HfRh6Sn (P4/mmm)

The starting structure is a guess, made by putting other elements into another crystal's structure, and relaxing or resizing it with learned potentials.

Method
PBEsol: plane-wave DFT (Quantum ESPRESSO), gave the structure
HSE06: hybrid DFT (VASP), at the PBEsol geometry
PET-OMat-S: machine-learned potential, relaxed for itself
r2SCAN: meta-GGA DFT (VASP), relaxed for itself

Computing times, on virtual CPUs of a shared Intel Xeon server
Method | k-points | One run
PBEsol (Quantum ESPRESSO) | 9×9×5 | 2.2 min on 8 CPUs
r2SCAN (VASP) | 9×9×5 | not given
mBEEF (VASP) | 9×9×5 | not given
HSE06 (VASP) | 8×8×4 | not given
M06-SX (VASP) | 8×8×4 | not given
PET-OMat-S | n/a | under 1 s on 1 CPU
One run is the wall time to compute the 8-atom cell from scratch, at fixed geometry with those k-points, plus any analysis of its bands, orbitals and charges, which differs between methods. HSE06 (VASP) takes its exact exchange from every second k-point along each axis. M06-SX (VASP) takes its exact exchange from every second k-point along each axis.

HSE06 tends to make a metal's bands too wide and its moments too large, so a GGA is often nearer to measurement. The density of states is a broadened average over interpolated bands, and can be 20% or more from the value at the Fermi level itself.

Properties
Property | PBEsol | HSE06 | PET-OMat-S | r2SCAN
Formation energy (eV/atom) | −0.520 | n/a | −0.499 | −0.544
Volume per atom (Å³) | 14.85 | n/a | 15.41 | 15.09
Bulk modulus (GPa) | n/a | n/a | 199 | n/a
Density of states at E_F (states/eV per atom) | 0.90 | 0.39 | n/a | 0.77

It has no band gap in PBEsol, and the states at the Fermi level are mainly Rh d. It has none in HSE06 or M06-SX either.

Stability
At 0 K, PET-OMat-S finds no imaginary vibration in a supercell of 32 atoms.

Structure
The crystal is tetragonal, P4/mmm (No. 123), with a = 3.904 Å, c = 7.791 Å. Its sites are Rh 1c (1/2, 1/2, 0), 1d (1/2, 1/2, 1/2), 4i (0, 1/2, 0.249); Sn 1b (0, 0, 1/2); Hf 1a (0, 0, 0).